Relaxed point defects in YVO4 (I41/a)

Each is one defect in a periodic cell, named by the atoms that it adds and removes. Nearby atoms may have rearranged, and its site needn't be the most stable one. Unless it was free, the lattice is the bulk crystal's, which may come from another functional.

Si in place of one V atom (O40SiV9Y10, charge +1), loosely relaxed in r2SCAN:
60
Lattice="7.5419 2.514 -5.6017 -2.514 7.5419 -5.6017 7.5419 2.514 5.6017" pbc="T T T"
O 4.373 7.459 -7.933
O 5.708 10.068 -7.896
V 5.014 8.773 -7.002
Y 7.654 6.443 -6.869
O 1.282 8.068 -6.165
O 6.325 8.133 -6.062
O 3.724 9.495 -6.114
O 8.742 9.54 -6.11
O 3.804 6.986 -5.15
O 11.317 10.613 -5.177
O 1.37 5.608 -5.125
O 6.389 5.599 -5.111
O -1.31 7.024 -5.124
O 8.896 7.119 -5.03
Y 2.632 3.86 -4.273
V 0.007 6.285 -4.259
Y 7.548 3.777 -4.203
V 5.089 6.305 -4.219
Y 2.45 8.688 -4.229
Y 7.505 8.903 -4.162
V 10.046 11.309 -4.232
V 10.118 6.275 -4.142
O 5.731 2.527 -3.316
O -0.648 4.999 -3.322
O 4.369 4.993 -3.343
O 9.328 5.016 -3.268
O 0.66 7.543 -3.294
O 5.784 7.587 -3.295
O 9.358 10.007 -3.314
O 11.077 7.423 -3.192
O 3.071 2.538 -2.385
O 1.849 4.993 -2.309
O 6.846 5.017 -2.296
O 3.24 7.503 -2.349
O 8.344 7.572 -2.345
O 6.742 10.062 -2.281
O 11.763 4.852 -2.239
V 12.581 6.2 -1.609
Y 4.992 8.805 -1.468
Y 10.094 8.805 -1.456
V 2.463 1.271 -1.38
Y 5.035 3.772 -1.389
V 2.518 6.291 -1.376
V 7.584 6.311 -1.42
Y 9.939 3.735 -1.317
O 13.824 5.6 -0.624
O 11.48 7.023 -0.597
O 3.825 5.563 -0.498
O 8.857 5.624 -0.465
O 6.317 7.079 -0.528
O 1.229 2.038 -0.438
O 3.754 2.987 0.481
O 6.219 4.459 0.451
O 11.269 4.51 0.502
O 8.695 3.175 0.679
Si 7.275 3.59 1.322
Y 5.102 6.324 1.296
O 6.595 2.43 2.234
O 7.539 4.77 2.617
O 6.147 5.071 3.093

Si in place of one V atom (O40SiV9Y10, charge +3), loosely relaxed in r2SCAN:
60
Lattice="7.5419 2.514 -5.6017 -2.514 7.5419 -5.6017 7.5419 2.514 5.6017" pbc="T T T"
O 4.382 7.476 -7.9
O 5.75 9.972 -7.919
V 5.086 8.716 -6.985
Y 7.656 6.363 -6.871
O 1.361 8.194 -6.215
O 6.409 8.092 -6.115
O 8.833 9.667 -6.05
O 3.809 7.154 -5.195
O 6.339 5.581 -5.138
O 1.324 5.697 -5.117
O 8.836 7.092 -5.096
O -1.241 6.976 -5.047
O 11.422 10.57 -5.05
Y 2.553 3.953 -4.286
V 5.057 6.361 -4.271
V 10.126 11.353 -4.265
Y 7.585 3.791 -4.184
V 10.098 6.322 -4.181
Y 2.333 8.694 -4.211
Y 7.58 8.876 -4.19
V -0.001 6.215 -4.146
O 4.311 5.089 -3.355
O 5.773 7.637 -3.358
O -0.61 4.779 -3.319
O 9.363 5.02 -3.298
O 10.862 7.59 -3.29
O 9.326 10.165 -3.338
O 5.742 2.516 -3.246
O 0.678 7.52 -3.222
O 2.995 2.603 -2.471
O 11.822 4.946 -2.291
O 6.85 4.981 -2.313
O 1.796 5.081 -2.312
O 13.439 7.181 -2.316
O 3.269 7.629 -2.335
O 8.294 7.58 -2.342
O 6.803 10.044 -2.298
V 2.498 1.295 -1.451
Y 4.941 3.869 -1.469
Y 10.039 8.84 -1.464
Y 9.98 3.761 -1.381
V 7.577 6.291 -1.429
V 2.519 6.375 -1.409
Y 5.12 8.746 -1.388
V 12.387 5.923 -1.04
O 1.231 1.993 -0.501
O 3.813 5.628 -0.542
O 8.874 5.641 -0.483
O 6.312 7.046 -0.526
O 11.341 7.188 -0.519
O 13.907 5.448 -0.408
O 6.449 2.16 -0.309
O 11.464 4.776 0.304
O 6.321 4.569 0.386
O 3.813 3.081 0.479
O 8.806 3.137 0.512
Si 7.228 3.294 0.669
Y 5.096 6.218 1.343
O 6.776 2.649 2.18
O 7.081 3.967 2.959

Si in place of one V atom (O40SiV9Y10, atomic moments summing to 0.9 μB), loosely relaxed in r2SCAN:
60
Lattice="7.5419 2.514 -5.6017 -2.514 7.5419 -5.6017 7.5419 2.514 5.6017" pbc="T T T"
O 4.297 7.516 -7.921
O 5.76 10.08 -7.908
Y 7.554 6.268 -7.016
V 5.018 8.796 -7.013
O 1.284 8.069 -6.093
O 6.3 8.083 -6.094
O 3.732 9.524 -6.119
O 8.771 9.533 -6.101
O 1.276 5.551 -5.115
O 6.308 5.554 -5.112
O -1.279 7.02 -5.108
O 3.754 7.021 -5.114
O 8.779 7.024 -5.11
O 11.336 10.577 -5.112
Y 2.488 3.753 -4.202
Y 7.542 3.774 -4.203
V 0.005 6.292 -4.204
V 5.026 6.28 -4.205
V 10.054 6.29 -4.205
Y 2.537 8.819 -4.206
Y 7.523 8.821 -4.2
V 10.063 11.309 -4.203
O 5.76 2.538 -3.298
O -0.727 5.012 -3.291
O 4.294 5.006 -3.298
O 9.328 5.008 -3.298
O 0.734 7.568 -3.297
O 5.755 7.564 -3.293
O 10.793 7.562 -3.293
O 9.322 10.037 -3.294
O 3.237 2.529 -2.311
O 1.784 5.003 -2.309
O 6.812 5.008 -2.312
O 11.857 5.013 -2.312
O 3.246 7.568 -2.31
O 8.275 7.566 -2.316
O 13.295 7.586 -2.285
O 6.822 10.011 -2.283
V 2.516 1.251 -1.395
Y 5.047 3.78 -1.39
Y 10.043 3.764 -1.393
V 2.513 6.286 -1.402
V 7.549 6.288 -1.409
V 12.568 6.295 -1.394
Y 5.023 8.815 -1.414
Y 10.057 8.798 -1.403
O 1.235 1.989 -0.493
O 3.798 5.553 -0.5
O 8.839 5.558 -0.52
O 13.849 5.554 -0.496
O 6.269 7.007 -0.491
O 11.285 7.014 -0.489
O 3.795 3.044 0.488
O 11.291 4.499 0.491
O 8.778 3.083 0.56
O 6.308 4.467 0.551
Si 7.54 3.779 1.406
Y 5.05 6.264 1.397
O 6.85 2.54 2.249
O 8.239 5.005 2.254

Si in place of one V atom (O40SiV9Y10, charge +2, atomic moments summing to 0.9 μB), loosely relaxed in r2SCAN:
60
Lattice="7.5419 2.514 -5.6017 -2.514 7.5419 -5.6017 7.5419 2.514 5.6017" pbc="T T T"
O 5.774 9.978 -7.973
O 4.355 7.507 -7.938
V 5.073 8.746 -7.03
Y 7.675 6.436 -6.858
O 1.38 8.188 -6.245
O 6.367 8.11 -6.109
O 8.795 9.659 -6.057
O 3.843 7.119 -5.194
O 6.37 5.555 -5.146
O 1.343 5.716 -5.109
O -1.245 6.996 -5.111
O 8.863 7.14 -5.078
O 11.405 10.567 -5.107
Y 2.55 3.94 -4.283
V 5.075 6.303 -4.274
V 10.124 11.341 -4.287
Y 7.59 3.788 -4.209
V -0.007 6.267 -4.179
V 10.107 6.325 -4.171
Y 2.404 8.668 -4.208
Y 7.542 8.899 -4.182
O 4.226 9.772 -3.523
O 4.334 5.028 -3.362
O 9.326 10.147 -3.362
O 5.759 2.505 -3.285
O -0.617 4.859 -3.327
O 9.333 5.054 -3.275
O 5.841 7.511 -3.322
O 10.92 7.572 -3.283
O 0.659 7.554 -3.236
O 3.021 2.601 -2.466
O 6.866 4.938 -2.278
O 11.797 4.945 -2.3
O 1.817 5.072 -2.303
O 3.257 7.536 -2.321
O 8.317 7.601 -2.339
O 6.793 10.076 -2.307
O 13.408 7.389 -2.201
Y 5.063 8.794 -1.512
Y 10.055 8.838 -1.472
V 2.505 1.303 -1.441
Y 4.982 3.834 -1.443
Y 9.933 3.77 -1.356
V 2.521 6.339 -1.353
V 7.578 6.298 -1.447
V 12.378 5.929 -1.076
O 6.307 7.029 -0.551
O 1.27 2.029 -0.467
O 13.91 5.473 -0.468
O 3.83 5.581 -0.509
O 8.849 5.655 -0.465
O 11.319 7.169 -0.517
O 6.417 2.175 -0.432
O 11.464 4.764 0.291
O 3.784 3.046 0.482
O 8.743 3.115 0.527
O 6.289 4.461 0.542
Si 7.157 3.135 0.82
Y 5.135 6.233 1.329
O 7.147 4.533 3.128

Si in place of one V atom (O112SiV27Y28, charge -1), relaxed in r2SCAN:
168
Lattice="0 -5.0279 -11.2035 -2.514 12.5698 -5.6017 12.5698 -2.514 5.6017" pbc="T T T"
O -0.733 5.004 -14.496
O 1.78 5.009 -13.504
O -1.795 7.552 -13.528
V 2.513 1.258 -12.603
Y 0.002 3.773 -12.6
V 2.51 6.288 -12.595
O 3.787 0.522 -11.694
O 1.236 1.994 -11.697
O -1.236 5.539 -11.708
O 3.793 5.555 -11.694
O 1.229 7.027 -11.696
O 3.792 -1.995 -10.704
O 1.235 -0.525 -10.709
O -1.238 3.027 -10.716
O 3.786 3.043 -10.711
O 8.828 3.04 -10.702
O 1.231 4.517 -10.709
O 6.267 4.503 -10.71
O -1.295 8.1 -10.678
Y 0.001 -3.782 -9.823
Y 5.019 -3.775 -9.789
V 2.511 -1.262 -9.799
V 7.535 -1.257 -9.797
Y 0.003 1.26 -9.803
Y 5.02 1.26 -9.795
Y 10.053 1.256 -9.792
V 2.507 3.784 -9.804
V 7.549 3.773 -9.801
Y -0.054 6.347 -9.82
Y 5.043 6.283 -9.792
O 3.239 -5.01 -8.89
O 1.778 -2.544 -8.905
O 6.802 -2.541 -8.895
O 3.244 0.02 -8.892
O 8.27 0.02 -8.889
O 1.781 2.498 -8.899
O 6.809 2.494 -8.895
O 3.257 5.054 -8.896
O 8.277 5.058 -8.904
O 1.782 7.529 -8.897
O -1.816 10.021 -8.927
O 5.763 -5.008 -7.903
O 4.282 -2.54 -7.895
O 9.32 -2.533 -7.91
O 0.731 0.032 -7.912
O 5.755 0.02 -7.903
O 10.792 0.019 -7.907
O -0.739 2.497 -7.915
O 4.299 2.497 -7.903
O 9.323 2.483 -7.908
O 0.734 5.05 -7.918
O 5.776 5.054 -7.894
O -0.703 7.494 -7.874
O 4.294 7.525 -7.906
O 0.748 10.081 -7.894
Y 2.46 -3.785 -6.958
Y 7.545 -3.775 -7.001
V 0.003 -1.254 -7.006
V 5.019 -1.262 -6.994
V 10.054 -1.256 -7.001
Y 2.517 1.258 -6.995
Y 7.532 1.263 -6.992
V -0.006 3.783 -7.01
V 5.035 3.779 -6.994
V 10.052 3.768 -7.003
Y 2.508 6.285 -7.009
Y 7.595 6.302 -6.957
V 0.003 8.799 -6.998
V 5.036 8.797 -6.998
O 11.341 -7.027 -6.116
O 8.784 -5.556 -6.097
O 1.309 -1.958 -6.128
O 6.308 -1.997 -6.093
O 11.334 -1.994 -6.098
O 3.75 -0.523 -6.087
O 8.776 -0.522 -6.095
O 1.274 3.044 -6.099
O 6.303 3.04 -6.085
O 3.747 4.513 -6.094
O 8.747 4.474 -6.126
O 1.287 8.073 -6.089
O 6.315 8.06 -6.096
O -1.271 9.521 -6.079
O 3.758 9.535 -6.093
O 6.316 -4.509 -5.103
O 11.337 -4.51 -5.114
O 3.761 -3.035 -5.102
O 8.78 -3.039 -5.108
O 1.273 0.529 -5.106
O 6.303 0.518 -5.102
O 3.749 1.998 -5.104
O 8.78 1.988 -5.104
O 1.273 5.555 -5.11
O 6.297 5.55 -5.1
O -1.286 7.021 -5.103
O 3.745 7.022 -5.107
O 8.838 6.987 -5.08
O 1.287 10.583 -5.102
O -1.271 12.039 -5.118
V 5.036 -3.768 -4.198
V 10.062 -3.772 -4.203
Y 2.457 -1.308 -4.184
Y 7.541 -1.257 -4.203
V -0.005 1.268 -4.208
V 5.026 1.259 -4.193
V 10.057 1.252 -4.202
Y 2.513 3.775 -4.206
Y 7.598 3.823 -4.182
V -0.005 6.291 -4.204
V 5.021 6.283 -4.198
Si 10.055 6.286 -4.201
Y 7.596 8.74 -4.222
Y 2.518 8.803 -4.198
V 0 11.312 -4.2
O 9.331 -5.042 -3.29
O 5.773 -2.491 -3.287
O 10.793 -2.489 -3.302
O 4.287 -0.018 -3.288
O 9.317 -0.024 -3.294
O 0.735 2.543 -3.296
O 5.766 2.534 -3.287
O 10.789 2.529 -3.3
O -0.738 5.01 -3.298
O 4.281 5.008 -3.286
O 9.353 5.069 -3.323
O 0.735 7.566 -3.295
O 5.759 7.559 -3.295
O 4.293 10.038 -3.292
O 11.85 -5.038 -2.327
O 8.282 -2.495 -2.306
O 1.774 -0.028 -2.308
O 6.809 -0.017 -2.306
O 3.245 2.533 -2.307
O 8.279 2.543 -2.303
O 1.775 5.009 -2.305
O 6.791 5.005 -2.292
O 3.25 7.564 -2.305
O 8.242 7.595 -2.272
O 6.809 10.038 -2.316
Y 5.033 -1.252 -1.4
Y 10.056 -1.254 -1.4
V 2.511 1.25 -1.405
V 7.542 1.264 -1.401
Y -0.002 3.772 -1.403
Y 5.023 3.767 -1.399
Y 10.038 3.825 -1.444
V 7.534 6.289 -1.397
Y 10.072 8.749 -1.447
Y 5.034 8.804 -1.405
O 11.293 -3.021 -0.507
O 3.789 0.524 -0.492
O 8.816 0.524 -0.495
O 1.237 1.993 -0.502
O 6.262 1.99 -0.491
O 11.285 2.008 -0.51
O 8.806 5.567 -0.476
O 6.251 7.015 -0.487
O 8.827 -1.998 0.493
O 6.269 -0.524 0.497
O 11.29 -0.503 0.484
O 8.809 3.047 0.49
O 6.254 4.504 0.502
V 7.553 -1.263 1.398
Y 10.053 1.272 1.389
O 11.833 -2.52 2.299
O 8.28 0.024 2.303
O 10.793 0.028 3.287
V 10.062 -1.26 4.189

Mg in place of one Y atom (MgO40V10Y9, charge +1), loosely relaxed in r2SCAN:
60
Lattice="7.5419 2.514 -5.6017 -2.514 7.5419 -5.6017 7.5419 2.514 5.6017" pbc="T T T"
O 4.981 9.8 -8.257
O 4.109 7.35 -7.869
Y 7.578 6.291 -7.048
V 4.757 8.549 -6.843
O 6.299 8.157 -6.231
O 1.274 8.024 -6.113
O 8.748 9.56 -6.11
O 3.641 9.562 -6.018
O 3.904 7.131 -5.252
O 6.427 5.582 -5.1
O 8.778 7.041 -5.135
O -1.29 7.113 -5.132
O 1.292 5.583 -5.031
O 11.32 10.643 -4.983
Mg 7.761 3.899 -4.587
V 5.098 6.265 -4.256
Y 2.547 3.791 -4.178
V 10.007 6.232 -4.216
V -0.079 6.303 -4.215
Y 2.459 8.794 -4.178
Y 7.513 8.77 -4.233
V 10.064 11.3 -4.053
O 9.261 4.908 -3.384
O -0.814 5.038 -3.291
O 4.338 5.026 -3.32
O 10.742 7.466 -3.252
O 5.74 7.564 -3.328
O 9.288 9.961 -3.332
O 0.572 7.548 -3.208
O 6.112 2.539 -3.077
O 3.519 2.435 -2.442
O 1.824 4.974 -2.29
O 11.859 5.002 -2.256
O 8.197 7.547 -2.319
O 3.214 7.569 -2.311
O 13.333 7.565 -2.309
O 6.821 10.034 -2.346
O 6.822 5.04 -2.203
V 2.597 1.248 -1.488
Y 10.094 3.862 -1.384
V 2.487 6.301 -1.391
V 12.632 6.293 -1.369
Y 9.962 8.637 -1.371
Y 5.041 8.818 -1.385
Y 5.04 3.872 -1.346
V 7.524 6.294 -1.328
O 1.376 2.061 -0.599
O 3.786 5.628 -0.462
O 8.919 5.621 -0.497
O 13.936 5.615 -0.476
O 11.377 7.037 -0.432
O 6.25 7.076 -0.423
O 8.803 3.059 0.425
O 3.8 3.053 0.494
O 11.438 4.528 0.538
O 6.306 4.553 0.521
V 7.567 3.773 1.409
Y 4.996 6.249 1.436
O 6.813 2.496 2.299
O 8.352 5.036 2.312

Mg in place of one Y atom (MgO112V28Y27, charge -1), loosely relaxed in r2SCAN:
168
Lattice="0 -5.0279 -11.2035 -2.514 12.5698 -5.6017 12.5698 -2.514 5.6017" pbc="T T T"
V -0.033 6.315 -15.408
O -0.744 5.014 -14.502
O 1.78 5.007 -13.508
O -1.794 7.556 -13.521
Y 0.005 -1.287 -12.576
Y -0.006 3.781 -12.607
V 2.509 6.292 -12.606
O 3.796 0.529 -11.706
O 1.234 2.005 -11.704
O -1.235 5.552 -11.699
O 3.788 5.554 -11.699
O 1.231 7.028 -11.705
O 3.791 -1.999 -10.715
O 1.239 -0.508 -10.732
O -1.237 3.033 -10.712
O 3.793 3.039 -10.71
O 8.817 3.023 -10.73
O 1.235 4.513 -10.71
O 6.267 4.513 -10.712
O -1.239 8.07 -10.709
Mg 0.001 -3.785 -9.887
Y 5.015 -3.772 -9.803
V 2.488 -1.284 -9.81
Y 0.006 1.244 -9.81
Y 5.027 1.255 -9.803
Y 10.051 1.269 -9.805
V 2.514 3.776 -9.807
V 7.567 3.794 -9.807
Y -0.003 6.292 -9.813
Y 5.043 6.287 -9.805
O 3.254 -5.007 -8.887
O 1.741 -2.557 -8.94
O 6.805 -2.537 -8.898
O 3.24 0 -8.899
O 8.275 0.017 -8.899
O 1.781 2.497 -8.901
O 6.815 2.509 -8.898
O 3.252 5.051 -8.898
O 8.316 5.07 -8.938
O 1.775 7.523 -8.902
O -1.782 10.082 -8.892
O 5.769 -5.006 -7.911
O 4.282 -2.536 -7.912
O 9.321 -2.537 -7.914
O 0.735 0.032 -7.914
O 5.762 0.019 -7.911
O 10.791 0.015 -7.908
O -0.733 2.497 -7.912
O 4.294 2.492 -7.913
O 9.319 2.484 -7.917
O 5.775 5.047 -7.914
O 0.735 5.053 -7.912
O -0.738 7.525 -7.906
O 4.288 7.521 -7.91
O 0.734 10.075 -7.914
V 10.07 -6.289 -6.989
Y 2.47 -3.766 -7.04
Y 7.55 -3.777 -7
V -0.005 -1.261 -7.013
V 5.025 -1.263 -7.007
V 10.06 -1.265 -7.002
Y 2.514 1.246 -7.014
Y 7.543 1.264 -7.011
V 0.003 3.773 -7.006
V 5.033 3.773 -7.01
V 10.058 3.78 -7.019
Y 2.514 6.289 -7.006
Y 7.583 6.286 -7.041
V -0.006 8.805 -7.001
V 5.029 8.796 -7.003
O 11.339 -7.002 -6.082
O 8.777 -5.55 -6.095
O 1.283 -1.988 -6.099
O 6.307 -1.997 -6.102
O 11.335 -2.005 -6.097
O 3.754 -0.523 -6.097
O 8.779 -0.527 -6.1
O 1.282 3.038 -6.102
O 6.303 3.035 -6.096
O 3.754 4.509 -6.104
O 8.771 4.506 -6.103
O 1.276 8.069 -6.098
O 6.307 8.064 -6.1
O -1.279 9.547 -6.094
O 3.747 9.535 -6.098
O 6.307 -4.504 -5.109
O 11.368 -4.547 -5.072
O 8.803 -3.052 -5.113
O 3.746 -3.039 -5.115
O 1.282 0.524 -5.108
O 6.31 0.517 -5.109
O 3.753 1.989 -5.113
O 8.776 1.989 -5.109
O 1.278 5.551 -5.11
O 6.308 5.556 -5.117
O -1.278 7.02 -5.108
O 3.747 7.025 -5.111
O 8.781 7.02 -5.11
O 1.252 10.592 -5.115
O -1.313 12.092 -5.074
V 5.022 -3.769 -4.21
V 10.09 -3.8 -4.203
Y 2.509 -1.26 -4.204
Y 7.552 -1.273 -4.207
V 0.002 1.256 -4.204
V 5.031 1.254 -4.205
V 10.056 1.257 -4.205
Y 2.517 3.769 -4.202
Y 7.542 3.778 -4.209
V -0.001 6.284 -4.2
V 5.03 6.288 -4.211
V 10.055 6.291 -4.198
Y 2.502 8.813 -4.203
Y 7.545 8.798 -4.203
O 9.315 -5.05 -3.286
O 5.759 -2.492 -3.302
O 10.798 -2.495 -3.298
O 4.293 -0.022 -3.3
O 9.322 -0.022 -3.3
O 0.736 2.533 -3.297
O 5.765 2.534 -3.299
O 10.791 2.536 -3.298
O -0.731 5.005 -3.294
O 4.296 5.007 -3.305
O 9.322 5.006 -3.296
O 0.732 7.567 -3.299
O 5.763 7.564 -3.3
O 4.293 10.036 -3.297
O 11.846 -5.033 -2.312
O 8.275 -2.491 -2.304
O 1.778 -0.024 -2.302
O 6.81 -0.025 -2.309
O 3.247 2.537 -2.309
O 8.279 2.535 -2.31
O 1.779 5.009 -2.312
O 6.809 5.009 -2.31
O 3.247 7.565 -2.311
O 8.279 7.563 -2.308
O 6.814 10.032 -2.306
Y 5.019 -1.253 -1.401
Y 10.062 -1.266 -1.407
V 2.504 1.261 -1.389
V 7.545 1.254 -1.404
Y 5.022 3.769 -1.402
Y 10.054 3.77 -1.399
V 2.51 6.287 -1.403
V 7.544 6.288 -1.4
Y 5.034 8.803 -1.4
Y 10.052 8.831 -1.371
O 11.289 -3.03 -0.489
O 3.795 0.521 -0.492
O 8.825 0.521 -0.498
O 1.238 1.98 -0.482
O 6.267 1.989 -0.498
O 11.295 1.993 -0.496
O 8.82 5.541 -0.497
O 6.258 7.015 -0.501
O 8.82 -1.992 0.493
O 6.264 -0.524 0.493
O 11.294 -0.519 0.492
O 8.821 3.03 0.494
O 6.264 4.502 0.493
V 7.544 -1.255 1.4
Y 10.063 1.254 1.403
V 7.542 3.766 1.398
O 11.836 -2.531 2.309
O 8.281 0.023 2.303
O 10.793 0.024 3.299

Cu in place of one Y atom (CuO40V10Y9), loosely relaxed in r2SCAN:
60
Lattice="7.5419 2.514 -5.6017 -2.514 7.5419 -5.6017 7.5419 2.514 5.6017" pbc="T T T"
O 5.782 10.245 -8.08
O 4.31 7.491 -7.922
V 5.025 8.875 -7.179
Y 7.499 6.257 -6.974
O 6.327 8.219 -6.269
O 1.323 8.015 -6.097
O 3.846 9.541 -6.121
O 8.791 9.532 -6.087
O 6.201 5.728 -5.207
O 1.304 5.476 -5.119
O -1.321 7.002 -5.081
O 3.702 6.993 -5.072
O 8.8 7.016 -5.137
O 11.344 10.548 -5.109
Cu 8.564 3.56 -4.184
Y 2.561 3.739 -4.186
V 0.035 6.186 -4.224
V 5.017 6.291 -4.172
V 10.06 6.273 -4.223
Y 2.568 8.792 -4.21
Y 7.52 8.778 -4.188
V 10.056 11.26 -4.178
O 0.724 7.523 -3.378
O 4.301 4.939 -3.305
O -0.731 4.995 -3.265
O 9.244 5.018 -3.257
O 10.791 7.542 -3.333
O 5.721 7.641 -3.307
O 9.295 9.966 -3.293
O 5.687 2.336 -3.124
O 11.762 4.98 -2.374
O 1.752 5.018 -2.313
O 3.222 7.549 -2.315
O 8.297 7.57 -2.298
O 13.289 7.579 -2.344
O 3.155 2.549 -2.191
O 6.718 5.198 -2.204
O 6.79 10.046 -2.249
Y 5.088 3.784 -1.451
V 12.543 6.272 -1.463
V 2.514 6.265 -1.393
Y 4.962 8.817 -1.381
Y 10.104 8.767 -1.41
V 2.534 1.212 -1.327
Y 10.079 3.779 -1.346
V 7.558 6.34 -1.321
O 13.758 5.532 -0.574
O 3.815 5.53 -0.517
O 8.84 5.515 -0.474
O 11.262 6.979 -0.529
O 6.321 7.18 -0.37
O 1.288 1.885 -0.23
O 3.788 3.013 0.486
O 8.84 3.047 0.54
O 6.289 4.53 0.478
O 11.28 4.492 0.551
V 7.547 3.792 1.413
Y 5.029 6.279 1.371
O 6.785 2.524 2.306
O 8.271 5.043 2.366

Cu in place of one Y atom (CuO40V10Y9, charge -1, atomic moments summing to 1 μB), relaxed in r2SCAN:
60
Lattice="7.5419 2.514 -5.6017 -2.514 7.5419 -5.6017 7.5419 2.514 5.6017" pbc="T T T"
O 5.76 10.185 -8.023
O 4.314 7.491 -7.91
V 5.037 8.855 -7.12
Y 7.518 6.247 -6.965
O 6.335 8.178 -6.212
O 1.307 8.041 -6.1
O 3.818 9.535 -6.104
O 8.796 9.55 -6.088
O 6.194 5.694 -5.201
O 1.299 5.504 -5.109
O -1.252 6.99 -5.121
O 3.708 7.001 -5.07
O 8.786 7.034 -5.123
O 11.358 10.553 -5.109
Cu 8.435 3.6 -4.196
Y 2.544 3.751 -4.193
V 0.031 6.23 -4.207
V 5.017 6.286 -4.172
V 10.059 6.286 -4.216
Y 2.544 8.792 -4.204
Y 7.526 8.785 -4.189
V 10.057 11.272 -4.194
O 4.291 4.946 -3.3
O -0.731 4.999 -3.275
O 9.295 5.055 -3.253
O 0.737 7.546 -3.327
O 5.741 7.622 -3.303
O 10.8 7.553 -3.316
O 9.307 9.974 -3.305
O 5.682 2.354 -3.149
O 1.757 5.015 -2.3
O 11.802 4.972 -2.343
O 3.253 7.541 -2.306
O 8.283 7.586 -2.292
O 13.306 7.563 -2.336
O 6.793 10.058 -2.28
O 3.18 2.552 -2.235
O 6.747 5.13 -2.246
Y 5.08 3.772 -1.446
Y 10.062 3.785 -1.372
V 2.517 6.272 -1.39
V 7.545 6.312 -1.359
V 12.555 6.269 -1.438
Y 5.003 8.814 -1.369
Y 10.085 8.782 -1.404
V 2.514 1.244 -1.347
O 13.778 5.53 -0.552
O 3.802 5.523 -0.502
O 8.826 5.523 -0.475
O 11.261 6.988 -0.524
O 6.286 7.082 -0.424
O 1.251 1.936 -0.343
O 3.792 3.014 0.49
O 8.833 3.044 0.526
O 6.277 4.507 0.49
O 11.275 4.501 0.535
V 7.546 3.78 1.414
Y 5.036 6.284 1.386
O 6.796 2.506 2.31
O 8.272 5.049 2.342
